Relaxed structures from a DFT study of As on Ga's site at the I1 stacking fault on (0001) in GaN (P63mc)

They can include metastable forms and reference structures, such as a clean host or a free molecule. Learned potentials proposed many of the starting structures, and made any amorphous part.

A guest at one site (AsGa107N108), relaxed in r2SCAN:
216
Lattice="9.551 -5.5143 0 0 11.0286 0 -1.5918 0.9191 23.3344" pbc="T T T"
Ga 7.957 -2.758 0.001
Ga 9.548 -0.001 0.001
Ga 1.588 2.757 -0.001
Ga 3.179 5.514 -0.002
Ga 6.366 5.514 -0.002
Ga 9.547 5.515 -0.002
Ga 1.589 8.269 -0.002
N 0 -0.001 1.948
N 3.186 -0.006 1.948
N 6.373 -0.006 1.943
N 4.78 2.754 1.948
N 7.966 2.755 1.947
N 3.183 5.511 1.948
N 6.373 5.512 1.948
N 1.595 8.265 1.948
N 4.779 8.263 1.947
N 7.963 -2.761 1.953
N 1.594 2.754 1.95
N 0.003 5.509 1.953
Ga 4.783 -0.927 2.581
Ga 7.962 -0.923 2.593
Ga 0.004 1.835 2.595
Ga 3.188 1.834 2.586
Ga 6.376 1.832 2.58
Ga 1.595 4.59 2.595
Ga 4.778 4.596 2.582
Ga 7.963 4.592 2.591
Ga 0.004 7.347 2.592
Ga 3.187 7.348 2.591
Ga 6.372 7.348 2.592
Ga 1.59 10.103 2.582
N 6.38 -3.683 4.543
N 4.793 -0.934 4.525
N 7.967 -0.926 4.546
N 3.198 1.828 4.535
N 6.387 1.827 4.525
N 4.783 4.601 4.528
N 7.968 4.589 4.544
N 0.01 7.341 4.544
N 3.191 7.344 4.544
N 1.588 10.097 4.528
N 0.012 1.834 4.55
N 1.6 4.583 4.55
Ga 3.193 -0.026 5.149
Ga 4.801 2.758 5.149
Ga 7.968 -2.762 5.187
Ga 0.009 -0.005 5.185
Ga 6.372 -0.005 5.183
Ga 1.611 2.744 5.19
Ga 7.97 2.749 5.183
Ga 0.007 5.505 5.187
Ga 3.191 5.506 5.185
Ga 6.376 5.508 5.182
Ga 1.6 8.264 5.182
Ga 4.786 8.263 5.183
N 7.974 -2.762 7.145
N 3.193 -0.058 7.073
N 0.012 0.004 7.146
N 6.372 -0.005 7.135
N 4.828 2.774 7.073
N 7.981 2.751 7.132
N 0.009 5.5 7.145
N 3.185 5.498 7.146
N 6.381 5.507 7.135
N 1.603 8.26 7.135
N 4.789 8.252 7.132
N 1.631 2.732 7.156
Ga 3.278 1.781 7.709
Ga 1.61 -0.925 7.764
Ga 4.781 -0.931 7.785
Ga 7.958 -0.921 7.779
Ga 0.019 1.842 7.77
Ga 6.378 1.836 7.785
Ga 1.596 4.573 7.77
Ga 4.788 4.579 7.764
Ga 7.972 4.587 7.773
Ga 0.014 7.346 7.777
Ga 3.195 7.342 7.773
Ga 6.378 7.34 7.776
N 3.673 1.554 9.498
N 4.826 -1.028 9.733
N 1.609 -0.913 9.724
N 7.949 -0.915 9.733
N 6.485 1.845 9.733
N 4.776 4.574 9.724
N 7.985 4.609 9.729
N 3.183 7.319 9.729
N 6.376 7.314 9.73
N 0.036 7.36 9.73
N -0.033 1.892 9.766
N 1.527 4.593 9.766
Ga 3.253 -0.047 10.335
Ga 4.849 2.718 10.335
Ga 7.904 -2.731 10.388
Ga 0.02 0.001 10.373
Ga 6.349 0.008 10.351
As 1.618 2.739 10.403
Ga 8.014 2.774 10.375
Ga -0.052 5.545 10.388
Ga 3.191 5.493 10.373
Ga 6.373 5.491 10.366
Ga 4.786 8.212 10.375
Ga 1.613 8.274 10.366
N 7.916 -2.742 12.337
N -0.018 0.015 12.323
N 3.161 0.015 12.308
N 6.341 0.013 12.319
N 4.749 2.766 12.308
N 7.949 2.779 12.332
N -0.037 5.541 12.337
N 3.16 5.518 12.323
N 6.348 5.519 12.323
N 1.577 8.283 12.323
N 4.749 8.266 12.332
N 1.491 2.813 12.383
Ga 3.164 -1.825 12.963
Ga 6.324 -1.822 12.972
Ga 1.57 0.921 12.968
Ga 4.75 0.931 12.958
Ga 7.922 0.945 12.972
Ga -0.088 3.724 13.013
Ga 3.169 3.691 12.968
Ga 6.344 3.683 12.963
Ga 1.568 6.446 12.968
Ga 4.756 6.435 12.973
Ga 7.934 6.444 12.968
Ga -0.013 9.203 12.973
N 3.163 -1.826 14.917
N 6.34 -1.827 14.924
N 1.573 0.932 14.915
N 4.754 0.929 14.915
N 7.934 0.933 14.924
N 3.161 3.683 14.915
N 6.345 3.685 14.917
N 1.571 6.443 14.92
N 4.754 6.438 14.923
N 7.939 6.444 14.92
N -0.017 9.203 14.923
N -0.039 3.697 14.951
Ga 7.926 -2.749 15.572
Ga -0.02 0.012 15.561
Ga 3.166 0.011 15.558
Ga 6.344 0.011 15.561
Ga 1.564 2.771 15.557
Ga 4.755 2.764 15.558
Ga 7.938 2.771 15.56
Ga -0.025 5.536 15.572
Ga 3.162 5.522 15.561
Ga 6.348 5.521 15.56
Ga 1.574 8.282 15.56
Ga 4.751 8.279 15.56
N 7.939 -2.752 17.519
N -0.015 0.008 17.511
N 3.168 0.008 17.509
N 6.351 0.007 17.513
N 1.575 2.765 17.508
N 4.759 2.764 17.509
N 7.943 2.766 17.511
N -0.016 5.526 17.519
N 3.167 5.52 17.511
N 6.352 5.52 17.511
N 1.577 8.278 17.511
N 4.758 8.277 17.511
Ga 6.349 -1.831 18.154
Ga 1.577 0.927 18.151
Ga 4.76 0.926 18.151
Ga 7.942 0.928 18.154
Ga -0.017 3.684 18.151
Ga 3.167 3.682 18.151
Ga 6.351 3.683 18.151
Ga 1.578 6.441 18.154
Ga 4.76 6.439 18.15
Ga 7.943 6.438 18.154
Ga -0.015 9.198 18.15
Ga 3.168 9.198 18.151
N 6.357 -1.834 20.103
N 1.582 0.923 20.101
N 4.766 0.922 20.102
N 7.949 0.923 20.103
N -0.01 3.68 20.102
N 3.174 3.679 20.101
N 6.357 3.679 20.101
N 1.583 6.437 20.104
N 4.766 6.436 20.101
N 7.95 6.436 20.104
N -0.01 9.194 20.101
N 3.174 9.194 20.101
Ga 7.95 -2.754 20.742
Ga 3.174 0.003 20.742
Ga 6.358 0.003 20.743
Ga 1.582 2.76 20.742
Ga 4.766 2.76 20.742
Ga 7.95 2.76 20.742
Ga -0.01 5.517 20.742
Ga 3.175 5.517 20.743
Ga 6.358 5.517 20.742
Ga 1.583 8.275 20.742
Ga 4.766 8.274 20.742
Ga -0.009 11.031 20.743
N 7.956 -2.757 22.693
N 3.18 -0.001 22.692
N 6.365 -0.001 22.693
N 1.588 2.757 22.693
N 4.773 2.757 22.692
N 7.956 2.756 22.693
N -0.004 5.514 22.693
N 3.18 5.515 22.693
N 6.364 5.514 22.691
N 1.588 8.271 22.691
N 4.773 8.271 22.693
N -0.004 11.028 22.693
Ga 1.589 0.918 23.332
Ga 4.774 0.918 23.329
Ga 3.181 3.676 23.332
Ga 6.366 3.676 23.332
Ga 3.181 9.188 23.332

A guest at one site (AsGa107N108), relaxed in r2SCAN:
216
Lattice="9.551 -5.5143 0 0 11.0286 0 -1.5918 0.9191 23.3344" pbc="T T T"
N 7.957 -2.759 1.943
N 3.184 -0.004 1.939
N 6.365 -0.001 1.94
N 1.592 2.755 1.941
N 4.777 2.755 1.939
N 7.958 2.754 1.943
N -0.001 5.514 1.943
N 3.185 5.513 1.94
N 6.367 5.513 1.943
N 1.591 8.269 1.943
N 4.775 8.27 1.943
N -0.001 11.025 1.94
Ga 4.776 -0.922 2.574
Ga 7.957 -0.92 2.57
Ga -0.003 1.834 2.567
Ga 3.187 1.834 2.566
Ga 6.368 1.835 2.574
Ga 1.592 4.596 2.567
Ga 4.776 4.593 2.57
Ga 7.958 4.592 2.573
Ga 6.365 7.35 2.574
Ga -0.001 7.352 2.574
Ga 3.184 7.352 2.573
Ga 1.592 10.106 2.57
N 4.778 -0.923 4.53
N 7.955 -0.919 4.525
N -0.006 1.833 4.522
N 3.189 1.833 4.521
N 6.37 1.835 4.53
N 1.592 4.6 4.522
N 4.778 4.595 4.525
N 7.956 4.591 4.529
N 6.363 7.349 4.53
N -0.001 7.354 4.53
N 3.184 7.354 4.529
N 1.592 10.104 4.525
Ga 1.592 2.755 5.124
Ga 7.953 -2.756 5.152
Ga 3.184 -0.009 5.152
Ga 6.365 -0.001 5.166
Ga 4.781 2.758 5.152
Ga 7.959 2.755 5.169
Ga -0.006 5.516 5.152
Ga 3.189 5.516 5.152
Ga 6.368 5.513 5.166
Ga 1.592 8.268 5.166
Ga 4.775 8.269 5.169
Ga -0.001 11.02 5.152
N 7.953 -2.754 7.107
N 3.181 -0.01 7.108
N 6.364 0 7.123
N 1.592 2.755 7.072
N 4.781 2.761 7.108
N 7.959 2.755 7.128
N -0.008 5.514 7.107
N 3.191 5.514 7.108
N 6.37 5.514 7.123
N 1.591 8.266 7.123
N 4.775 8.269 7.128
N 0.002 11.019 7.108
Ga 0 1.837 7.685
Ga 3.182 1.837 7.685
Ga 1.591 4.592 7.685
Ga 6.369 -3.677 7.761
Ga 4.773 -0.919 7.761
Ga 7.956 -0.919 7.755
Ga 6.364 1.837 7.761
Ga 4.778 4.595 7.755
Ga 7.961 4.595 7.761
Ga 0 7.348 7.761
Ga 3.183 7.348 7.761
Ga 1.591 10.104 7.755
N 0.043 1.861 9.639
N 3.14 1.861 9.639
N 1.591 4.543 9.639
N 6.383 -3.673 9.717
N 4.763 -0.91 9.717
N 7.955 -0.919 9.711
N 6.351 1.841 9.717
N 4.779 4.596 9.711
N 7.971 4.604 9.717
N 0.003 7.334 9.717
N 3.18 7.334 9.717
N 1.591 10.103 9.711
Ga 7.962 -2.744 10.368
Ga 0.014 -0.007 10.368
Ga 3.169 -0.007 10.368
Ga 6.36 0.002 10.368
As 1.591 2.755 10.392
Ga 4.772 2.77 10.368
Ga 7.959 2.755 10.361
Ga -0.012 5.502 10.368
Ga 3.195 5.502 10.368
Ga 6.374 5.516 10.368
Ga 1.591 8.261 10.368
Ga 4.775 8.269 10.361
N 7.97 -2.757 12.311
N 0.007 0.007 12.311
N 3.176 0.007 12.311
N 6.364 0 12.316
N 4.764 2.757 12.311
N 7.959 2.755 12.307
N 0.003 5.501 12.311
N 3.179 5.501 12.311
N 6.37 5.514 12.316
N 1.591 8.266 12.316
N 4.775 8.269 12.307
Ga 7.966 -4.593 12.977
Ga 6.367 -1.842 12.967
Ga 4.768 0.921 12.977
Ga 7.96 0.918 12.967
Ga 6.367 3.673 12.967
Ga 1.591 6.423 12.977
Ga 4.774 6.432 12.967
Ga -0.002 9.189 12.967
Ga 3.185 9.189 12.967
Ga 1.591 0.882 13.066
N 1.591 2.755 13.115
Ga -0.03 3.691 13.066
Ga 3.213 3.691 13.066
N 7.962 -4.596 14.924
N 6.351 -1.838 14.913
N 4.772 0.919 14.924
N 7.949 0.93 14.913
N 6.383 3.676 14.913
N 1.591 6.428 14.924
N 4.785 6.444 14.913
N -0.007 9.174 14.913
N 3.19 9.174 14.913
N 1.591 0.801 15.014
N -0.1 3.732 15.014
N 3.283 3.732 15.014
Ga 1.591 2.755 15.349
Ga 7.928 -2.759 15.598
Ga 3.198 -0.029 15.598
Ga 6.368 -0.003 15.558
Ga 4.806 2.755 15.598
Ga 7.959 2.755 15.562
Ga -0.016 5.539 15.598
Ga 3.199 5.539 15.598
Ga 6.366 5.512 15.558
Ga 1.591 8.27 15.558
Ga 4.775 8.269 15.562
Ga -0.016 11 15.598
N 1.591 2.755 17.442
N 7.943 -2.769 17.541
N 3.199 -0.011 17.54
N 6.372 -0.005 17.512
N 4.791 2.746 17.54
N 7.959 2.755 17.515
N 0 5.53 17.541
N 3.183 5.53 17.54
N 6.362 5.509 17.512
N 1.591 8.275 17.512
N 4.775 8.269 17.515
N -0.016 11.018 17.54
Ga 1.591 0.938 18.114
Ga 0.018 3.663 18.114
Ga 3.165 3.663 18.114
Ga 6.363 -1.839 18.161
Ga 4.783 0.912 18.165
Ga 7.956 0.919 18.161
Ga 6.371 3.676 18.161
Ga 1.591 6.441 18.165
Ga 4.778 6.434 18.161
Ga 7.95 6.426 18.165
Ga -0.001 9.184 18.161
Ga 3.184 9.184 18.161
N 6.364 -1.838 20.112
N 1.591 0.919 20.086
N 4.778 0.915 20.114
N 7.955 0.918 20.112
N 0.001 3.673 20.087
N 3.182 3.673 20.086
N 6.37 3.677 20.111
N 1.591 6.435 20.115
N 4.779 6.433 20.112
N 7.956 6.43 20.115
N 0 9.184 20.112
N 3.183 9.184 20.111
Ga 7.963 -2.756 20.73
Ga 0.005 0 20.729
Ga 3.178 0 20.729
Ga 6.366 -0.002 20.746
Ga 1.592 2.755 20.722
Ga 4.771 2.758 20.729
Ga 7.959 2.755 20.744
Ga -0.001 5.507 20.73
Ga 3.184 5.507 20.729
Ga 6.367 5.512 20.746
Ga 1.591 8.269 20.746
Ga 4.775 8.269 20.744
N 7.959 -2.758 22.688
N 3.182 -0.002 22.687
N 6.367 -0.002 22.698
N 1.592 2.755 22.684
N 4.774 2.756 22.687
N 7.959 2.755 22.696
N -0.001 5.511 22.688
N 3.184 5.511 22.687
N 6.366 5.512 22.697
N 1.592 8.27 22.697
N 4.775 8.269 22.696
N 0.001 11.026 22.687
Ga 3.183 -1.838 23.323
Ga 6.368 -1.841 23.323
Ga 1.592 0.918 23.317
Ga 4.772 0.918 23.319
Ga 0.001 3.673 23.318
Ga 3.183 3.673 23.317
Ga 6.365 3.673 23.323
Ga -1.591 6.431 23.323
Ga 1.592 6.43 23.319
Ga 4.774 6.431 23.323
Ga 0 9.19 23.323
Ga -1.591 11.946 23.319

A guest at one site (AsGa107N108), relaxed in r2SCAN:
216
Lattice="9.551 -5.5143 0 0 11.0286 0 -1.5918 0.9191 23.3344" pbc="T T T"
N 4.776 -2.757 1.948
N 7.96 -2.758 1.947
N 0.001 0 1.949
N 3.184 0 1.949
N 6.367 -0.001 1.948
N 1.592 2.756 1.949
N 4.775 2.756 1.948
N 7.959 2.757 1.948
N 0 5.514 1.948
N 3.183 5.514 1.948
N 6.368 5.514 1.948
N 1.592 8.273 1.948
Ga 6.368 -3.676 2.588
Ga 1.592 -0.919 2.591
Ga 4.775 -0.919 2.59
Ga 7.96 -0.92 2.588
Ga 0.001 1.838 2.591
Ga 3.183 1.838 2.591
Ga 6.367 1.838 2.588
Ga 1.592 4.594 2.589
Ga 4.775 4.595 2.588
Ga 7.96 4.595 2.589
Ga 0.001 7.353 2.588
Ga 3.183 7.353 2.588
N 6.369 -3.676 4.539
N 1.592 -0.918 4.543
N 4.775 -0.919 4.542
N 7.96 -0.921 4.539
N 0.001 1.837 4.543
N 3.183 1.837 4.543
N 6.366 1.838 4.54
N 1.592 4.594 4.542
N 4.775 4.594 4.539
N 7.961 4.596 4.542
N 0.001 7.353 4.539
N 3.183 7.353 4.54
Ga 4.776 -2.758 5.179
Ga 7.961 -2.758 5.183
Ga 0.001 0 5.187
Ga 3.183 0 5.187
Ga 6.369 0 5.179
Ga 1.592 2.756 5.187
Ga 4.774 2.756 5.183
Ga 7.959 2.756 5.179
Ga 0 5.515 5.179
Ga 3.184 5.515 5.179
Ga 6.366 5.514 5.179
Ga 1.592 8.273 5.183
N 7.963 -2.76 7.136
N 0 0 7.141
N 3.184 0 7.141
N 6.371 -0.001 7.129
N 1.592 2.757 7.141
N 4.772 2.755 7.136
N 7.957 2.754 7.129
N -0.001 5.518 7.129
N 3.185 5.517 7.129
N 6.364 5.513 7.129
N 1.592 8.276 7.136
N 4.778 8.268 7.129
Ga 6.37 -3.679 7.773
Ga 1.592 -0.917 7.787
Ga 4.782 -0.923 7.767
Ga 7.962 -0.92 7.773
Ga 0.002 1.837 7.787
Ga 3.182 1.837 7.788
Ga 6.365 1.836 7.773
Ga 1.592 4.602 7.767
Ga 4.773 4.594 7.773
Ga 7.954 4.592 7.767
Ga -0.001 7.355 7.773
Ga 3.185 7.355 7.773
N 1.592 -0.913 9.747
N 4.792 -0.929 9.713
N 7.967 -0.922 9.725
N 0.006 1.835 9.748
N 3.178 1.835 9.748
N 6.361 1.833 9.725
N 1.592 4.614 9.712
N 4.768 4.592 9.725
N 7.944 4.586 9.713
N 6.374 7.347 9.725
N -0.001 7.36 9.725
N 3.185 7.36 9.725
Ga 4.784 -2.762 10.363
Ga 7.961 -2.758 10.371
Ga 3.209 -0.015 10.371
Ga 6.375 -0.005 10.363
Ga 1.592 2.786 10.372
Ga 4.774 2.756 10.371
Ga 7.951 2.753 10.363
Ga 0.001 5.524 10.364
Ga 3.183 5.523 10.363
Ga 6.36 5.509 10.363
Ga 1.592 8.273 10.371
Ga -0.024 11.014 10.371
N 7.961 -2.759 12.328
N 3.374 -0.112 12.323
N 6.406 -0.011 12.316
N 7.93 2.73 12.316
N 4.773 2.755 12.328
N 1.591 2.978 12.322
N 6.33 5.502 12.316
N -0.01 5.554 12.316
N 3.194 5.554 12.316
N 4.806 8.243 12.316
N 1.592 8.273 12.328
N -0.187 10.92 12.323
As 1.592 0.918 12.78
Ga 6.367 -1.838 12.962
Ga 4.841 0.918 12.973
Ga 7.959 0.92 12.967
Ga -0.033 3.734 12.973
Ga 3.216 3.734 12.973
Ga 6.368 3.676 12.962
Ga 1.592 6.432 12.962
Ga 4.776 6.433 12.967
Ga 7.894 6.433 12.973
Ga -0.033 9.133 12.974
Ga 3.218 9.132 12.973
N 1.592 0.919 14.802
N 6.365 -1.837 14.918
N 4.788 0.924 14.922
N 7.959 0.919 14.924
N -0.011 3.684 14.922
N 3.195 3.684 14.922
N 6.37 3.677 14.918
N 1.592 6.43 14.918
N 4.776 6.433 14.924
N 7.947 6.438 14.922
N -0.002 9.177 14.922
N 3.186 9.176 14.922
Ga 3.196 -0.008 15.518
Ga 1.592 2.772 15.517
Ga -0.013 11.021 15.518
Ga 4.781 -2.761 15.565
Ga 7.954 -2.754 15.56
Ga 6.373 -0.003 15.565
Ga 4.781 2.76 15.56
Ga 7.954 2.753 15.565
Ga 0 5.521 15.565
Ga 3.184 5.521 15.565
Ga 6.362 5.511 15.565
Ga 1.592 8.265 15.56
N 4.777 -2.757 17.514
N 7.958 -2.757 17.51
N 0.006 0.003 17.476
N 3.178 0.003 17.476
N 6.368 -0.001 17.514
N 1.592 2.751 17.476
N 4.777 2.758 17.51
N 7.958 2.757 17.514
N 0.001 5.515 17.514
N 3.183 5.515 17.514
N 6.367 5.513 17.514
N 1.592 8.27 17.51
Ga 7.963 -4.596 18.14
Ga 3.183 -1.834 18.14
Ga 1.592 0.919 18.133
Ga 4.772 0.918 18.14
Ga 0.003 3.673 18.14
Ga 3.181 3.673 18.14
Ga 0.001 9.194 18.14
Ga 6.368 -1.839 18.154
Ga 7.959 0.919 18.154
Ga 6.367 3.676 18.154
Ga 1.592 6.434 18.154
Ga 4.776 6.433 18.154
N 7.962 -4.597 20.093
N 3.184 -1.835 20.093
N 6.368 -1.839 20.103
N 1.592 0.919 20.086
N 4.773 0.917 20.093
N 7.959 0.919 20.103
N 0.003 3.674 20.093
N 3.181 3.674 20.093
N 6.367 3.676 20.103
N 1.592 6.434 20.103
N 4.776 6.433 20.103
N 0 9.193 20.093
Ga 4.774 -2.756 20.739
Ga 7.962 -2.759 20.736
Ga 0.002 0.001 20.736
Ga 3.182 0.001 20.737
Ga 6.366 0.001 20.739
Ga 1.592 2.755 20.736
Ga 4.773 2.756 20.737
Ga 7.961 2.758 20.739
Ga 0.001 5.512 20.739
Ga 3.183 5.512 20.739
Ga 6.369 5.515 20.739
Ga 1.592 8.274 20.737
N 4.775 -2.757 22.691
N 7.96 -2.758 22.689
N 0.001 0.001 22.688
N 3.183 0.001 22.688
N 6.367 0.001 22.691
N 1.592 2.756 22.688
N 4.775 2.757 22.689
N 7.96 2.758 22.691
N 0 5.513 22.691
N 3.184 5.513 22.691
N 6.369 5.515 22.691
N 1.592 8.272 22.689
Ga 3.183 -1.837 23.331
Ga 6.368 -1.839 23.33
Ga -1.591 0.919 23.331
Ga 1.592 0.919 23.332
Ga 4.775 0.919 23.331
Ga 0 3.675 23.331
Ga 3.183 3.675 23.331
Ga 6.367 3.676 23.33
Ga -1.592 6.433 23.331
Ga 1.592 6.433 23.33
Ga 4.776 6.433 23.331
Ga 0.001 9.191 23.331

A guest at one site (AsGa107N108), relaxed in r2SCAN:
216
Lattice="9.551 -5.5143 0 0 11.0286 0 -1.5918 0.9191 23.3344" pbc="T T T"
Ga 7.958 -2.757 0.004
Ga 9.55 0.001 0.002
Ga 7.957 2.757 0.004
Ga 3.182 5.516 0.004
Ga 6.366 5.515 0.002
N 4.775 -2.755 1.944
N -0.001 -0.001 1.946
N 3.183 0 1.941
N 6.365 0 1.944
N 1.592 2.758 1.946
N 4.773 2.758 1.945
N 1.59 8.273 1.945
N 7.957 -2.756 1.955
N 7.958 2.758 1.954
N -0.001 5.515 1.953
N 3.182 5.515 1.954
N 6.366 5.515 1.953
Ga 6.364 -3.675 2.58
Ga 1.592 -0.918 2.575
Ga 4.774 -0.918 2.576
Ga 7.956 -0.917 2.58
Ga 0 1.838 2.577
Ga 3.183 1.838 2.575
Ga 6.364 1.837 2.576
Ga 1.591 4.595 2.581
Ga 4.774 4.594 2.58
Ga 7.959 4.596 2.581
Ga 0 7.354 2.58
Ga 3.183 7.355 2.576
N 4.776 -0.919 4.532
N 7.957 -0.917 4.534
N -0.002 1.839 4.533
N 3.184 1.839 4.532
N 6.366 1.838 4.532
N 1.59 4.598 4.536
N 4.774 4.596 4.534
N 7.956 4.595 4.536
N -0.001 7.353 4.534
N 3.183 7.353 4.532
N 6.364 7.353 4.534
N 1.591 10.109 4.532
Ga 7.955 -2.755 5.162
Ga 3.184 0 5.159
Ga 6.367 0.002 5.165
Ga 1.591 2.759 5.159
Ga 4.778 2.759 5.162
Ga 7.958 2.756 5.165
Ga -0.003 5.516 5.166
Ga 3.184 5.516 5.165
Ga 6.365 5.516 5.166
Ga 1.591 8.269 5.162
Ga 4.773 8.271 5.165
Ga -0.002 11.028 5.159
N 7.951 -2.753 7.116
N 3.186 -0.001 7.114
N 6.368 0.003 7.121
N 1.591 2.762 7.114
N 4.781 2.762 7.117
N 7.958 2.754 7.121
N -0.004 5.516 7.121
N 3.185 5.517 7.121
N 6.363 5.517 7.121
N 1.591 8.264 7.117
N 4.774 8.269 7.121
N -0.004 11.027 7.114
Ga 4.781 -0.922 7.745
Ga -0.008 1.842 7.73
Ga 3.189 1.842 7.73
Ga 1.591 4.604 7.745
Ga 7.951 4.592 7.745
Ga 1.591 10.103 7.73
Ga 6.365 -3.676 7.758
Ga 7.957 -0.917 7.758
Ga 6.367 1.839 7.759
Ga 4.774 4.597 7.758
Ga -0.002 7.352 7.758
Ga 3.183 7.352 7.759
N 6.366 -3.676 9.716
N 4.782 -0.923 9.7
N 7.958 -0.918 9.716
N -0.009 1.843 9.682
N 3.19 1.843 9.682
N 6.367 1.839 9.716
N 1.591 4.605 9.7
N 4.774 4.596 9.716
N 7.95 4.591 9.7
N -0.002 7.353 9.716
N 3.183 7.353 9.716
N 1.591 10.101 9.682
Ga 7.957 -2.756 10.347
Ga 3.183 0 10.273
Ga 1.591 2.759 10.273
Ga 4.775 2.758 10.347
Ga 1.591 8.271 10.347
Ga -0.002 11.029 10.273
Ga 4.774 -2.756 10.351
Ga 6.365 0.001 10.351
Ga 7.958 2.758 10.351
Ga -0.001 5.514 10.351
Ga 3.182 5.514 10.351
Ga 6.367 5.515 10.351
N 0.036 0.022 12.226
N 3.145 0.022 12.226
N 1.591 2.715 12.226
N 7.961 -2.758 12.305
N 4.768 -2.746 12.309
N 6.354 0.001 12.309
N 4.771 2.756 12.305
N 7.965 2.768 12.309
N 0.004 5.504 12.308
N 3.177 5.504 12.309
N 6.378 5.516 12.308
N 1.591 8.276 12.305
Ga 7.96 -4.587 12.964
Ga 6.366 -1.838 12.965
As 1.591 0.92 12.978
Ga 4.772 0.927 12.964
Ga 7.958 0.92 12.958
Ga -0.007 3.671 12.964
Ga 3.188 3.671 12.964
Ga 6.366 3.677 12.965
Ga 1.591 6.434 12.965
Ga 4.774 6.434 12.958
Ga 0.006 9.189 12.964
Ga 3.175 9.189 12.964
N 3.184 -1.825 14.906
N 6.373 -1.842 14.911
N 4.764 0.912 14.906
N 7.958 0.92 14.903
N 0.011 3.672 14.906
N 3.17 3.672 14.906
N 6.359 3.673 14.911
N 1.591 6.442 14.911
N 4.774 6.434 14.903
N 7.968 6.426 14.906
N -0.003 9.204 14.906
Ga 4.776 -2.757 15.559
Ga 7.969 -2.763 15.567
Ga 6.367 0 15.559
Ga 4.763 2.751 15.567
Ga 7.956 2.757 15.559
Ga -0.001 5.517 15.559
Ga 3.182 5.517 15.559
Ga 6.365 5.514 15.559
Ga 1.591 8.285 15.567
Ga 3.211 -0.016 15.66
N 1.59 0.92 15.687
Ga 1.591 2.791 15.66
Ga -0.03 11.012 15.66
N 7.962 -2.759 17.515
N 6.382 -0.002 17.506
N 7.948 2.745 17.506
N 4.77 2.756 17.515
N -0.007 5.53 17.506
N 3.188 5.53 17.506
N 6.35 5.513 17.506
N 1.591 8.277 17.515
N 4.784 8.26 17.506
N 3.279 -0.055 17.607
N 1.591 2.869 17.607
N -0.098 10.974 17.607
Ga 1.59 0.92 17.952
Ga 6.366 -1.837 18.15
Ga 4.804 0.919 18.19
Ga 7.958 0.92 18.155
Ga -0.016 3.703 18.191
Ga 3.197 3.703 18.19
Ga 6.366 3.677 18.15
Ga 1.591 6.434 18.15
Ga 4.774 6.434 18.155
Ga 7.928 6.434 18.191
Ga -0.017 9.165 18.19
Ga 3.198 9.165 18.19
N 1.59 0.92 20.038
N 7.942 -4.585 20.133
N 6.362 -1.835 20.104
N 4.79 0.929 20.132
N 7.958 0.92 20.107
N -0.017 3.686 20.133
N 3.198 3.686 20.132
N 6.371 3.679 20.104
N 1.59 6.429 20.104
N 4.774 6.434 20.107
N -0.001 9.173 20.132
N 3.182 9.173 20.132
Ga 0.016 0.011 20.708
Ga 3.165 0.011 20.707
Ga 1.59 2.738 20.708
Ga 4.778 -2.759 20.753
Ga 7.95 -2.752 20.758
Ga 6.37 -0.001 20.753
Ga 4.782 2.763 20.757
Ga 7.955 2.755 20.753
Ga -0.002 5.519 20.753
Ga 3.183 5.519 20.753
Ga 6.362 5.513 20.753
Ga 1.591 8.263 20.757
N 4.778 -2.758 22.703
N 7.955 -2.755 22.707
N 0 0.002 22.68
N 3.181 0.002 22.679
N 6.369 -0.002 22.703
N 1.59 2.756 22.68
N 4.777 2.76 22.706
N 7.954 2.756 22.703
N -0.001 5.519 22.704
N 3.182 5.519 22.703
N 6.363 5.512 22.704
N 1.591 8.269 22.706
Ga 3.183 -1.832 23.322
Ga -1.589 0.916 23.323
Ga 1.591 0.92 23.315
Ga 4.77 0.916 23.322
Ga 0.004 3.675 23.323
Ga 3.177 3.675 23.322
Ga -0.002 9.197 23.322
